Relaxed surfaces of TlBiO3 (Pna21)

Miller indices refer to the conventional cell with roughly a = 6.1 Å, b = 5.8 Å, c = 8.7 Å. A slab's termination, or an adsorbate's site, needn't be the most stable one. Unless it was free, the lattice is the bulk crystal's, which may come from another functional.

A (110) slab (20 Bi, 60 O and 20 Tl atoms), relaxed in r2SCAN+rVV10 with the first 36 atoms held:
100
Lattice="8.4327 0 0 0 8.6916 0 0 0 35.6388" pbc="T T F"
O 2.063 0.893 13.949
O 7.605 2.286 13.861
O 4.009 6.632 14.45
O 2.176 4.322 14.521
Bi 1.971 6.328 15.476
Bi 6.187 6.328 15.476
O 4.667 0.893 15.65
O 5.245 4.322 15.732
O 7.632 8.668 15.696
O 8.21 5.239 15.778
Bi 2.473 1.983 15.953
Bi 6.69 1.983 15.952
O 2.268 8.668 16.907
O 0.435 2.286 16.979
O 2.382 5.239 17.48
O 5.272 6.632 17.567
Tl 0.203 0.001 17.812
Tl 4.435 0.001 17.795
Tl 0.253 4.347 17.827
Tl 4.453 4.347 17.844
O 3.616 2.286 18.071
O 6.507 0.893 18.159
O 6.62 4.322 18.731
O 0.021 6.632 18.66
Bi 2.198 6.328 19.687
Bi 6.415 6.328 19.686
O 0.679 0.893 19.861
O 1.256 4.322 19.943
O 3.644 8.668 19.906
O 4.221 5.239 19.988
Bi 2.702 1.983 20.162
Bi 6.917 1.983 20.163
O 6.713 8.668 21.118
O 4.879 2.286 21.189
O 6.826 5.239 21.69
O 1.284 6.632 21.778
O 7.318 0.172 7.518
O 4.196 0.956 7.561
Bi 2.093 1.913 7.794
Bi 6.188 1.833 7.871
O 0.039 2.51 8.708
O 1.831 0.146 8.81
O 1.901 5.42 9.331
O 4.877 6.496 9.312
Tl 3.993 8.418 9.346
Tl 8.155 8.548 9.457
O 3.061 2.588 9.559
Tl 8.369 4.412 9.606
Tl 3.924 4.554 9.554
O 5.97 0.977 9.815
O 6.166 4.337 10.322
O 8.001 6.548 10.35
Bi 5.973 6.265 11.342
Bi 1.774 6.331 11.411
O 3.327 0.021 11.48
O 0.26 0.753 11.466
O 0.844 4.363 11.707
O 3.772 5.269 11.717
Bi 2.225 1.851 11.772
Bi 6.424 2.02 11.829
O 6.245 0.043 12.744
O 4.433 2.291 12.795
O 6.353 5.155 13.329
O 0.742 6.649 13.5
Tl 4.211 8.679 13.631
Tl 8.389 8.687 13.612
Tl 4.227 4.321 13.676
Tl 8.432 4.338 13.713
Tl 0.457 8.684 21.926
Tl 0.5 4.342 22.027
Tl 4.677 4.333 22.008
Tl 4.661 8.667 21.962
O 8.146 2.303 22.139
O 2.535 0.809 22.309
O 4.455 6.637 22.844
O 2.643 4.389 22.895
Bi 2.465 6.366 23.81
O 8.044 0.017 23.932
O 5.116 0.923 23.922
Bi 6.663 6.197 23.867
Bi 7.114 1.986 24.228
O 5.561 4.366 24.159
O 0.196 5.099 24.173
Bi 2.915 1.919 24.297
O 0.887 2.202 25.289
O 2.722 8.683 25.317
O 2.918 5.323 25.823
Tl 0.52 0.066 26.033
Tl 4.964 0.208 26.084
O 5.827 6.934 26.08
Tl 0.733 4.202 26.182
O 6.987 1.074 26.308
O 4.012 2.15 26.327
Tl 4.895 4.072 26.293
O 7.057 4.492 26.829
O 0.417 6.855 26.931
Bi 2.7 6.178 27.767
Bi 6.795 6.259 27.845
O 1.57 4.518 28.121
O 4.693 5.302 28.078
